Relaxed structures: I-4 Ti3Ge(100) on R-3m Bi(01-12)

2 cells of Ti3Ge(100) on 5 of Bi(01-12), with [010] along [4-3-11]; the film is strained by +4.6% and −0.8% in the plane and −1.1% along its normal. The learned potential PET-MAD placed the film on the substrate, for up to three pairs of terminations. DFT then relaxed up to 6 Å on each side of the interface, with the rest of the substrate held and the rest of the film rigid, and the same atoms of each slab alone.

The interface (40 Bi, 24 Ge and 72 Ti atoms), relaxed in r2SCAN+rVV10:
136
Lattice="-9.0474 4.7916 0 -4.5237 -9.5832 0 0 0 40.32" pbc="T T F"
Bi -9.057 -6.556 7.297
Bi -4.533 -6.556 7.297
Bi -9.057 -1.764 7.297
Bi -4.533 -1.764 7.297
Bi -9.057 3.027 7.297
Bi -11.318 -4.536 7.36
Bi -6.794 -4.536 7.36
Bi -2.271 -4.536 7.36
Bi -6.794 0.256 7.36
Bi -2.271 0.256 7.36
Bi -9.055 -6.973 10.374
Bi -4.531 -6.974 10.374
Bi -11.317 -4.241 10.411
Bi -6.793 -4.241 10.411
Bi -2.27 -4.241 10.411
Bi -9.055 -2.182 10.374
Bi -4.531 -2.182 10.374
Bi -6.793 0.551 10.411
Bi -2.27 0.551 10.411
Bi -9.055 2.61 10.374
Bi -9.017 -6.394 13.554
Bi -6.837 0.251 13.614
Bi -2.222 0.326 13.615
Bi -2.284 -4.577 13.671
Bi -11.352 -4.407 13.738
Bi -9.065 -1.797 13.663
Bi -4.468 -1.746 13.672
Bi -8.968 3.053 13.684
Bi -6.66 -4.494 13.758
Bi -4.487 -6.553 14.258
Bi -4.535 1.001 15.825
Bi -10.023 1.643 16.458
Bi -7.827 -3.49 16.622
Bi -10.839 -4.107 17.127
Bi -1.555 -0.212 17.426
Bi -3.706 -5.292 17.463
Bi -6.916 2.471 17.69
Bi -7.569 -6.35 17.799
Bi -5.441 -1.449 17.841
Bi -8.903 -0.852 18.131
Ti -2.899 -2.552 18.613
Ti -5.117 -7.373 18.716
Ti -6.043 -4.18 18.884
Ti -3.89 0.65 18.894
Ge -13.066 -4.772 19.406
Ti -11.401 -2.529 19.403
Ti -9.199 2.078 19.409
Ti -8.821 -4.114 19.726
Ge -11.058 0.085 19.758
Ti -6.588 0.577 19.904
Ge -9.399 -6.781 20.09
Ge -7.071 -2.057 20.18
Ti -1.957 -0.521 20.494
Ti -4.377 -5.361 20.563
Ti -6.845 -6.576 20.729
Ti -4.52 -1.763 20.725
Ti -11.529 -5.826 21.047
Ti -9.176 -0.964 21.105
Ti -4.159 -7.995 21.485
Ti -6.71 -3.952 21.741
Ge -10.433 -3.361 21.697
Ti -1.845 -3.118 21.658
Ti -4.415 0.901 21.713
Ge -8.184 1.438 21.779
Ti -9.039 -5.509 22.432
Ti -6.746 -0.734 22.462
Ge -6.426 -8.547 22.578
Ge -4.182 -3.746 22.591
Ti -11.466 -1.133 22.685
Ti -9.183 3.674 22.756
Ti -5.383 -6.074 23.197
Ti -3.141 -1.258 23.204
Ti -8.637 -2.447 23.593
Ti -6.352 2.357 23.576
Ti -11.689 -4.285 23.836
Ti -9.438 0.474 23.864
Ti -7.95 -7.399 24.345
Ge -7.401 -4.7 24.28
Ti -5.688 -2.607 24.345
Ge -5.139 0.092 24.28
Ti -5.338 -8.869 24.93
Ti -3.076 -4.077 24.93
Ge -3.624 -6.727 25.006
Ge -1.362 -1.935 25.006
Ti -9.764 -5.368 25.503
Ti -7.503 -0.576 25.503
Ti -10.178 -1.617 25.75
Ti -7.917 3.174 25.75
Ti -5.845 -5.753 26.107
Ti -3.583 -0.962 26.107
Ti -7.548 -3.224 26.497
Ti -5.286 1.568 26.497
Ge -7.062 -8.145 26.751
Ti -12.306 -3.773 26.798
Ge -4.8 -3.353 26.751
Ti -10.044 1.019 26.798
Ti -3.345 -5.53 27.487
Ti -1.083 -0.739 27.487
Ge -9.791 -3.74 27.587
Ge -7.529 1.051 27.587
Ti -8.074 -5.965 27.804
Ti -5.812 -1.174 27.804
Ti -11.05 -6.046 28.234
Ti -8.788 -1.255 28.234
Ti -5.237 -7.269 28.577
Ti -2.975 -2.477 28.577
Ti -6.052 -4.308 28.819
Ti -3.79 0.483 28.819
Ge -13.045 -4.709 29.326
Ge -10.784 0.083 29.326
Ti -11.339 -2.627 29.441
Ti -9.078 2.165 29.441
Ge -9.29 -6.74 30.042
Ti -8.756 -4.089 29.973
Ge -7.028 -1.948 30.042
Ti -6.494 0.703 29.973
Ti -4.125 -5.338 30.501
Ti -1.863 -0.546 30.501
Ti -6.759 -6.445 30.729
Ti -4.497 -1.654 30.729
Ti -11.525 -5.87 31.127
Ti -9.263 -1.078 31.127
Ti -4.173 -7.982 31.49
Ti -1.911 -3.191 31.49
Ti -6.493 -3.868 31.678
Ti -4.231 0.924 31.678
Ge -10.489 -3.45 31.955
Ge -8.227 1.341 31.955
Ti -8.722 -5.495 32.364
Ti -6.46 -0.704 32.364
Ti -11.617 -1.138 32.647
Ti -9.355 3.654 32.647
Ge -6.387 -8.511 32.822
Ge -4.125 -3.72 32.822
Ti -5.389 -6.022 33.025
Ti -3.127 -1.23 33.025

The strained slab of I-4 Ti3Ge(100) alone (24 Ge and 72 Ti atoms), relaxed in r2SCAN+rVV10:
96
Lattice="-9.0474 4.7916 0 -4.5237 -9.5832 0 0 0 28" pbc="T T F"
Ti -5.182 -7.275 6.901
Ti -2.925 -2.49 6.901
Ge -13.097 -4.74 7.152
Ti -5.782 -3.929 7.221
Ge -10.833 0.05 7.151
Ti -3.519 0.862 7.219
Ti -11.475 -2.589 7.422
Ti -9.214 2.203 7.422
Ge -9.386 -6.678 7.957
Ti -8.695 -4.104 8.037
Ge -7.125 -1.886 7.958
Ti -6.433 0.687 8.037
Ti -4.084 -5.316 8.595
Ti -1.823 -0.525 8.594
Ti -6.8 -6.536 8.78
Ti -4.539 -1.744 8.78
Ti -11.539 -5.707 8.985
Ti -9.277 -0.916 8.986
Ti -4.157 -7.995 9.493
Ti -1.895 -3.204 9.493
Ge -10.476 -3.305 9.737
Ge -8.214 1.487 9.736
Ti -6.668 -3.787 9.783
Ti -4.406 1.004 9.783
Ti -9.046 -5.458 10.48
Ti -6.784 -0.666 10.48
Ge -6.413 -8.52 10.641
Ge -4.151 -3.728 10.642
Ti -11.437 -1.122 10.808
Ti -9.176 3.669 10.808
Ti -5.39 -6.048 11.24
Ti -3.129 -1.256 11.24
Ti -8.645 -2.405 11.597
Ti -6.383 2.387 11.596
Ti -11.698 -4.243 11.884
Ti -9.436 0.549 11.884
Ge -7.399 -4.651 12.318
Ge -5.137 0.141 12.318
Ti -7.948 -7.35 12.384
Ti -5.686 -2.558 12.384
Ti -5.336 -8.82 12.969
Ge -3.622 -6.678 13.044
Ti -3.074 -4.028 12.969
Ge -1.361 -1.886 13.044
Ti -9.763 -5.319 13.541
Ti -7.501 -0.527 13.541
Ti -10.177 -1.569 13.788
Ti -7.915 3.223 13.788
Ti -5.843 -5.704 14.146
Ti -3.581 -0.913 14.146
Ti -7.546 -3.175 14.535
Ti -5.284 1.617 14.535
Ge -7.06 -8.096 14.79
Ti -12.304 -3.724 14.837
Ge -4.798 -3.304 14.79
Ti -10.042 1.068 14.837
Ti -3.343 -5.481 15.526
Ti -1.081 -0.69 15.526
Ge -9.79 -3.691 15.625
Ge -7.528 1.1 15.625
Ti -8.072 -5.917 15.843
Ti -5.81 -1.125 15.843
Ti -11.048 -5.997 16.273
Ti -8.786 -1.206 16.273
Ti -5.235 -7.22 16.616
Ti -2.973 -2.429 16.616
Ti -6.05 -4.259 16.857
Ti -3.788 0.532 16.857
Ge -13.044 -4.66 17.365
Ge -10.782 0.131 17.365
Ti -11.338 -2.578 17.479
Ti -9.076 2.214 17.479
Ti -8.754 -4.04 18.011
Ti -6.492 0.752 18.011
Ge -9.288 -6.691 18.081
Ge -7.027 -1.9 18.081
Ti -4.123 -5.289 18.539
Ti -1.861 -0.497 18.539
Ti -6.757 -6.396 18.768
Ti -4.495 -1.605 18.768
Ti -11.523 -5.821 19.165
Ti -9.261 -1.029 19.165
Ti -4.171 -7.933 19.529
Ti -1.909 -3.142 19.529
Ti -6.491 -3.819 19.716
Ti -4.229 0.973 19.716
Ge -10.487 -3.401 19.994
Ge -8.225 1.39 19.994
Ti -8.72 -5.447 20.403
Ti -6.459 -0.655 20.403
Ti -11.615 -1.089 20.685
Ti -9.353 3.703 20.685
Ge -6.385 -8.462 20.861
Ge -4.124 -3.671 20.861
Ti -5.387 -5.973 21.063
Ti -3.125 -1.181 21.063

The interface (40 Bi, 24 Ge and 72 Ti atoms), relaxed in r2SCAN+rVV10:
136
Lattice="-9.0474 4.7916 0 -4.5237 -9.5832 0 0 0 40.32" pbc="T T F"
Bi -9.057 -6.556 7.22
Bi -4.533 -6.556 7.22
Bi -9.057 -1.764 7.22
Bi -4.533 -1.764 7.22
Bi -9.057 3.027 7.22
Bi -11.318 -4.536 7.283
Bi -6.794 -4.536 7.283
Bi -2.271 -4.536 7.283
Bi -6.794 0.256 7.283
Bi -2.271 0.256 7.283
Bi -9.055 -6.973 10.297
Bi -4.531 -6.974 10.297
Bi -11.317 -4.241 10.334
Bi -6.793 -4.241 10.334
Bi -2.27 -4.241 10.334
Bi -9.055 -2.182 10.297
Bi -4.531 -2.182 10.297
Bi -6.793 0.551 10.334
Bi -2.27 0.551 10.334
Bi -9.055 2.61 10.297
Bi -9.069 -1.814 13.492
Bi -2.312 0.221 13.534
Bi -9.057 2.982 13.481
Bi -4.546 -6.666 13.63
Bi -11.234 -4.708 13.57
Bi -2.324 -4.593 13.581
Bi -4.516 -1.835 13.568
Bi -6.796 0.214 13.551
Bi -6.87 -4.647 13.695
Bi -9.054 -6.717 14.17
Bi -12.315 -3.457 16.298
Bi -1.464 -2.896 16.349
Bi -6.563 -3.217 16.668
Bi -9.442 -2.214 16.692
Bi -7.659 0.706 16.737
Bi -6.569 -6.257 17.544
Bi -9.63 -6.522 17.649
Bi -3.436 -4.949 17.64
Bi -1.249 -0.021 17.633
Bi -4.734 -0.891 17.705
Ti -11.922 -4.932 18.732
Ti -9.667 -0.139 18.71
Ge -8.794 2.413 19.202
Ti -5.449 -3.76 19.341
Ge -11.013 -2.401 19.328
Ti -8.827 -3.729 19.371
Ti -2.572 -2.492 19.413
Ti -3.206 1.021 19.387
Ti -4.75 -7.324 19.529
Ti -6.601 1.112 19.468
Ti -7.576 -5.902 20.317
Ge -7.903 -1.174 20.276
Ti -5.308 -1.099 20.448
Ge -10.232 -5.913 20.487
Ti -2.816 -5.154 20.509
Ti -0.558 -0.395 20.511
Ti -9.457 1.02 21.205
Ge -5.284 -5.385 21.336
Ti -11.711 -3.808 21.255
Ge -2.999 -0.603 21.355
Ti -7.103 -3.29 21.534
Ti -4.844 1.492 21.587
Ti -6.312 -7.829 21.898
Ti -4.038 -3.064 21.894
Ti -9.817 -1.911 22.067
Ti -7.611 2.839 22.174
Ti -9.04 -4.967 22.605
Ti -6.841 -0.179 22.58
Ge -13.391 -4.535 23.028
Ge -11.108 0.246 23.014
Ti -3.758 -6.63 23.067
Ti -1.486 -1.855 23.073
Ti -6.411 -5.149 23.676
Ge -5.838 -2.499 23.731
Ti -4.159 -0.364 23.678
Ge -8.098 -7.297 23.754
Ti -11.01 -3.844 24.218
Ti -8.748 0.948 24.218
Ti -8.334 -2.803 24.465
Ti -6.072 1.989 24.465
Ti -5.882 -8.25 24.822
Ti -3.62 -3.458 24.822
Ti -10.965 -1.196 25.212
Ti -8.703 3.595 25.212
Ge -4.665 -5.858 25.466
Ti -8.469 -5.439 25.513
Ge -2.403 -1.067 25.466
Ti -6.207 -0.647 25.513
Ti -6.12 -3.682 26.203
Ti -3.858 1.11 26.203
Ge -10.983 -5.471 26.302
Ge -8.721 -0.68 26.302
Ti -12.701 -3.246 26.519
Ti -10.439 1.545 26.519
Ti -9.742 -3.152 26.925
Ti -7.48 1.64 26.925
Ti -6.475 -6.764 27.319
Ti -4.213 -1.972 27.319
Ti -3.408 -4.894 27.557
Ti -1.147 -0.103 27.557
Ge -7.707 -4.533 28.018
Ge -5.445 0.259 28.018
Ti -9.409 -6.619 28.07
Ti -7.147 -1.828 28.07
Ti -12.071 -5.127 28.671
Ge -11.521 -2.457 28.742
Ti -9.809 -0.336 28.671
Ge -9.259 2.335 28.742
Ti -5.348 -3.867 29.321
Ti -3.086 0.924 29.321
Ti -4.968 -7.547 29.537
Ti -2.706 -2.755 29.537
Ti -9.23 -3.36 29.813
Ti -6.968 1.431 29.813
Ti -7.57 -5.991 30.256
Ti -5.309 -1.199 30.256
Ge -10.248 -5.787 30.409
Ge -7.986 -0.995 30.409
Ti -2.906 -5.4 30.515
Ti -0.644 -0.608 30.515
Ti -11.741 -3.665 31.212
Ti -9.479 1.126 31.212
Ti -6.998 -3.214 31.441
Ti -4.736 1.578 31.441
Ge -5.478 -5.438 31.644
Ge -3.216 -0.647 31.644
Ti -6.333 -7.998 31.928
Ti -4.072 -3.206 31.928
Ti -9.866 -1.727 32.05
Ti -7.604 3.065 32.05
Ti -9.202 -4.55 32.338
Ti -6.94 0.241 32.338
Ti -3.592 -6.564 32.977
Ti -1.33 -1.773 32.977
Ge -13.38 -4.452 33.113
Ge -11.118 0.34 33.113

The strained slab of I-4 Ti3Ge(100) alone (24 Ge and 72 Ti atoms), relaxed in r2SCAN+rVV10:
96
Lattice="-9.0474 4.7916 0 -4.5237 -9.5832 0 0 0 28" pbc="T T F"
Ge -11.508 -2.389 6.724
Ge -9.247 2.402 6.724
Ti -12.203 -4.909 6.843
Ti -9.941 -0.117 6.843
Ti -5.113 -3.813 7.532
Ti -2.851 0.978 7.532
Ti -4.884 -7.346 7.728
Ti -2.622 -2.554 7.728
Ti -9.395 -3.38 7.98
Ti -7.133 1.412 7.98
Ge -10.334 -5.859 8.372
Ti -7.632 -5.882 8.373
Ge -8.072 -1.067 8.372
Ti -5.37 -1.09 8.373
Ti -2.838 -5.37 8.611
Ti -0.576 -0.579 8.611
Ti -11.821 -3.622 9.261
Ti -9.559 1.169 9.261
Ge -5.349 -5.396 9.477
Ge -3.088 -0.605 9.477
Ti -7.075 -3.233 9.571
Ti -4.813 1.558 9.57
Ti -6.37 -7.86 10.027
Ti -4.109 -3.068 10.027
Ti -9.878 -1.951 10.394
Ti -7.617 2.841 10.394
Ti -9.082 -4.89 10.581
Ti -6.82 -0.098 10.581
Ge -13.4 -4.507 11.12
Ge -11.138 0.285 11.12
Ti -3.796 -6.595 11.201
Ti -1.534 -1.804 11.201
Ge -8.147 -7.248 11.847
Ti -6.444 -5.109 11.794
Ge -5.885 -2.457 11.847
Ti -4.182 -0.317 11.794
Ti -11.042 -3.818 12.341
Ti -8.78 0.974 12.341
Ti -8.366 -2.776 12.588
Ti -6.104 2.015 12.588
Ti -5.914 -8.224 12.946
Ti -3.652 -3.432 12.946
Ti -10.997 -1.17 13.335
Ti -8.735 3.622 13.335
Ge -4.697 -5.832 13.59
Ti -8.501 -5.413 13.637
Ge -2.435 -1.04 13.59
Ti -6.239 -0.621 13.637
Ti -6.152 -3.655 14.326
Ti -3.89 1.136 14.326
Ge -11.015 -5.445 14.426
Ge -8.753 -0.653 14.426
Ti -12.733 -3.22 14.643
Ti -10.471 1.572 14.643
Ti -9.774 -3.126 15.049
Ti -7.512 1.666 15.049
Ti -6.507 -6.737 15.443
Ti -4.245 -1.946 15.443
Ti -3.44 -4.868 15.681
Ti -1.179 -0.076 15.681
Ge -7.739 -4.507 16.142
Ge -5.477 0.285 16.142
Ti -9.441 -6.593 16.194
Ti -7.179 -1.801 16.194
Ti -12.103 -5.101 16.794
Ti -9.841 -0.309 16.794
Ge -11.553 -2.43 16.866
Ge -9.292 2.361 16.866
Ti -5.38 -3.841 17.445
Ti -3.118 0.951 17.445
Ti -5 -7.521 17.66
Ti -2.738 -2.729 17.66
Ti -9.262 -3.334 17.936
Ti -7 1.458 17.936
Ti -7.602 -5.964 18.38
Ti -5.34 -1.173 18.38
Ge -10.28 -5.761 18.533
Ge -8.018 -0.969 18.533
Ti -2.938 -5.373 18.639
Ti -0.676 -0.582 18.639
Ti -11.773 -3.639 19.336
Ti -9.511 1.153 19.336
Ti -7.03 -3.188 19.564
Ti -4.768 1.604 19.564
Ge -5.51 -5.412 19.768
Ge -3.248 -0.62 19.768
Ti -6.365 -7.971 20.052
Ti -4.104 -3.18 20.052
Ti -9.898 -1.701 20.173
Ti -7.636 3.091 20.173
Ti -9.234 -4.524 20.462
Ti -6.972 0.268 20.462
Ti -3.624 -6.538 21.101
Ti -1.362 -1.746 21.101
Ge -4.365 -9.217 21.237
Ge -2.103 -4.426 21.237

The interface (40 Bi, 24 Ge and 72 Ti atoms), relaxed in r2SCAN+rVV10:
136
Lattice="-9.0474 4.7916 0 -4.5237 -9.5832 0 0 0 40.32" pbc="T T F"
Bi -9.057 -6.556 7.293
Bi -4.533 -6.556 7.293
Bi -9.057 -1.764 7.293
Bi -4.533 -1.764 7.293
Bi -9.057 3.027 7.293
Bi -11.318 -4.536 7.356
Bi -6.794 -4.536 7.356
Bi -2.271 -4.536 7.356
Bi -6.794 0.256 7.356
Bi -2.271 0.256 7.356
Bi -9.055 -6.973 10.37
Bi -4.531 -6.974 10.37
Bi -11.317 -4.241 10.407
Bi -6.793 -4.241 10.407
Bi -2.27 -4.241 10.407
Bi -9.055 -2.182 10.37
Bi -4.531 -2.182 10.37
Bi -6.793 0.551 10.407
Bi -2.27 0.551 10.407
Bi -9.055 2.61 10.37
Bi -6.805 -0.028 13.548
Bi -9.023 2.96 13.524
Bi -9.067 -6.531 13.608
Bi -11.356 -4.506 13.633
Bi -4.462 -1.977 13.58
Bi -4.59 -6.675 13.665
Bi -2.313 -4.694 13.715
Bi -2.298 0.132 13.75
Bi -6.782 -4.537 13.886
Bi -9.084 -1.954 13.868
Bi -5.453 1.25 16.083
Bi -8.411 2.055 16.492
Bi -2.382 -3.995 16.843
Bi -11.233 -4.294 17.056
Bi -1.747 -0.2 17.097
Bi -6.567 -3.828 17.162
Bi -8.455 -1.205 17.421
Bi -4.647 -6.521 17.465
Bi -4.632 -1.219 17.998
Bi -8.502 -6.376 18.082
Ti -11.03 -1.411 18.776
Ti -8.723 3.536 18.873
Ti -6.929 1.05 18.991
Ti -9.194 -3.674 19.097
Ti -4.183 -3.819 19.315
Ti -6.366 -8.288 19.484
Ge -9.85 1.085 19.453
Ge -12.076 -3.77 19.648
Ti -2.177 -1.49 19.977
Ge -6.792 -3.343 20.142
Ge -4.564 1.386 20.234
Ti -4.23 -6.4 20.309
Ti -10.811 -5.984 20.304
Ti -8.659 -1.071 20.411
Ti -7.837 -5.796 20.838
Ti -5.628 -1.019 20.758
Ti -2.382 -4.703 21.305
Ti -0.243 0.068 21.341
Ti -8.313 1.908 21.408
Ti -10.58 -2.772 21.477
Ge -3.653 -2.44 21.861
Ge -5.933 -7.217 21.975
Ti -5.333 -4.527 22.01
Ti -3.055 0.239 22.028
Ti -7.931 -3.037 22.498
Ti -5.691 1.776 22.529
Ge -9.655 -5.167 22.602
Ge -7.347 -0.403 22.635
Ti -3.513 -6.544 23.181
Ti -1.256 -1.78 23.16
Ti -12.131 -5.54 23.377
Ti -9.848 -0.708 23.388
Ti -7.467 -6.127 23.749
Ti -5.167 -1.383 23.734
Ti -3.499 -3.875 24.14
Ti -5.766 -8.702 24.161
Ge -6.234 -3.772 24.382
Ti -10.037 -3.353 24.429
Ge -3.972 1.019 24.382
Ti -7.775 1.439 24.429
Ti -9.95 -6.387 25.118
Ti -7.689 -1.595 25.118
Ge -12.552 -3.385 25.218
Ge -10.29 1.406 25.218
Ti -5.222 -5.952 25.435
Ti -2.96 -1.16 25.435
Ti -11.31 -1.066 25.841
Ti -9.048 3.726 25.841
Ti -8.043 -4.677 26.235
Ti -5.782 0.114 26.235
Ti -7.239 -7.6 26.473
Ti -4.977 -2.808 26.473
Ge -9.287 -2.426 26.945
Ge -7.025 2.366 26.945
Ti -11 -4.518 27.01
Ti -8.738 0.273 27.01
Ti -4.565 -7.84 27.595
Ti -2.303 -3.048 27.595
Ge -4.017 -5.19 27.671
Ge -1.755 -0.399 27.671
Ti -9.186 -6.549 28.168
Ti -6.924 -1.758 28.168
Ti -6.514 -5.506 28.452
Ti -4.252 -0.715 28.452
Ti -10.823 -1.328 28.732
Ti -8.561 3.464 28.732
Ti -9.152 -3.898 29.158
Ti -6.89 0.893 29.158
Ge -11.866 -3.752 29.382
Ge -9.604 1.039 29.382
Ti -6.668 -8.142 29.469
Ti -4.406 -3.35 29.469
Ti -4.287 -6.394 30.146
Ti -2.025 -1.602 30.146
Ge -6.92 -3.385 30.275
Ge -4.659 1.407 30.275
Ti -10.868 -5.92 30.515
Ti -8.606 -1.129 30.515
Ti -7.949 -5.866 30.953
Ti -5.687 -1.074 30.953
Ti -4.611 -9.414 31.209
Ti -2.349 -4.622 31.209
Ti -10.656 -2.801 31.468
Ti -8.394 1.991 31.468
Ti -5.274 -4.562 31.932
Ti -3.013 0.229 31.932
Ge -6.019 -7.219 32.047
Ge -3.757 -2.427 32.047
Ti -8.001 -2.849 32.563
Ti -5.739 1.943 32.563
Ti -3.628 -6.838 32.809
Ge -9.533 -5.027 32.817
Ti -1.366 -2.046 32.809
Ge -7.271 -0.236 32.817
Ti -12.012 -5.367 33.052
Ti -9.75 -0.575 33.052

The strained slab of I-4 Ti3Ge(100) alone (24 Ge and 72 Ti atoms), relaxed in r2SCAN+rVV10:
96
Lattice="-9.0474 4.7916 0 -4.5237 -9.5832 0 0 0 28" pbc="T T F"
Ti -11.041 -1.425 7.046
Ti -8.779 3.367 7.046
Ge -12.115 -3.793 7.315
Ge -9.853 0.999 7.316
Ti -6.359 -8.441 7.5
Ti -9.317 -3.758 7.549
Ti -4.096 -3.65 7.5
Ti -7.056 1.033 7.551
Ge -6.78 -3.343 7.965
Ge -4.519 1.449 7.965
Ti -4.362 -6.333 8.104
Ti -2.1 -1.541 8.105
Ti -10.978 -6.027 8.37
Ti -8.716 -1.236 8.37
Ti -7.752 -5.87 8.675
Ti -5.49 -1.079 8.675
Ti -2.438 -4.699 9.322
Ti -0.175 0.093 9.322
Ti -10.734 -2.809 9.517
Ti -8.472 1.983 9.517
Ge -5.905 -7.231 9.932
Ge -3.643 -2.439 9.933
Ti -5.312 -4.535 9.976
Ti -3.05 0.256 9.976
Ti -7.949 -3.021 10.422
Ti -5.687 1.77 10.422
Ge -9.598 -5.151 10.467
Ge -7.336 -0.359 10.467
Ti -3.534 -6.534 11.165
Ti -1.272 -1.742 11.165
Ti -12.095 -5.518 11.363
Ti -9.833 -0.726 11.363
Ti -7.461 -6.142 11.693
Ti -5.199 -1.351 11.693
Ti -5.775 -8.683 12.143
Ti -3.513 -3.891 12.143
Ge -6.236 -3.774 12.339
Ge -3.974 1.018 12.339
Ti -10.04 -3.354 12.386
Ti -7.778 1.437 12.386
Ti -9.953 -6.389 13.075
Ti -7.692 -1.597 13.075
Ge -12.554 -3.387 13.174
Ge -10.293 1.405 13.174
Ti -5.225 -5.953 13.392
Ti -2.963 -1.162 13.392
Ti -11.313 -1.068 13.798
Ti -9.051 3.724 13.798
Ti -8.046 -4.679 14.192
Ti -5.784 0.112 14.192
Ti -7.241 -7.601 14.429
Ti -4.98 -2.81 14.429
Ge -9.29 -2.428 14.901
Ge -7.028 2.364 14.901
Ti -11.003 -4.52 14.967
Ti -8.741 0.272 14.967
Ti -4.568 -7.842 15.552
Ge -4.019 -5.192 15.627
Ti -2.306 -3.05 15.552
Ge -1.758 -0.401 15.627
Ti -9.188 -6.551 16.124
Ti -6.927 -1.759 16.124
Ti -6.516 -5.508 16.409
Ti -4.255 -0.716 16.409
Ti -10.826 -1.329 16.689
Ti -8.564 3.462 16.689
Ti -9.155 -3.9 17.115
Ti -6.893 0.891 17.115
Ge -11.869 -3.754 17.339
Ge -9.607 1.037 17.339
Ti -6.67 -8.144 17.426
Ti -4.409 -3.352 17.426
Ti -4.289 -6.396 18.102
Ti -2.027 -1.604 18.102
Ge -6.923 -3.386 18.232
Ge -4.661 1.405 18.232
Ti -10.871 -5.922 18.471
Ti -8.609 -1.13 18.471
Ti -7.952 -5.868 18.91
Ti -5.69 -1.076 18.91
Ti -4.613 -9.416 19.166
Ti -2.351 -4.624 19.166
Ti -10.659 -2.803 19.425
Ti -8.397 1.989 19.425
Ti -5.277 -4.564 19.889
Ti -3.015 0.228 19.889
Ge -6.022 -7.221 20.004
Ge -3.76 -2.429 20.004
Ti -8.004 -2.851 20.52
Ti -5.742 1.941 20.52
Ti -3.63 -6.839 20.765
Ge -9.535 -5.029 20.773
Ti -1.369 -2.048 20.765
Ge -7.273 -0.238 20.773
Ti -12.015 -5.369 21.009
Ti -9.753 -0.577 21.009
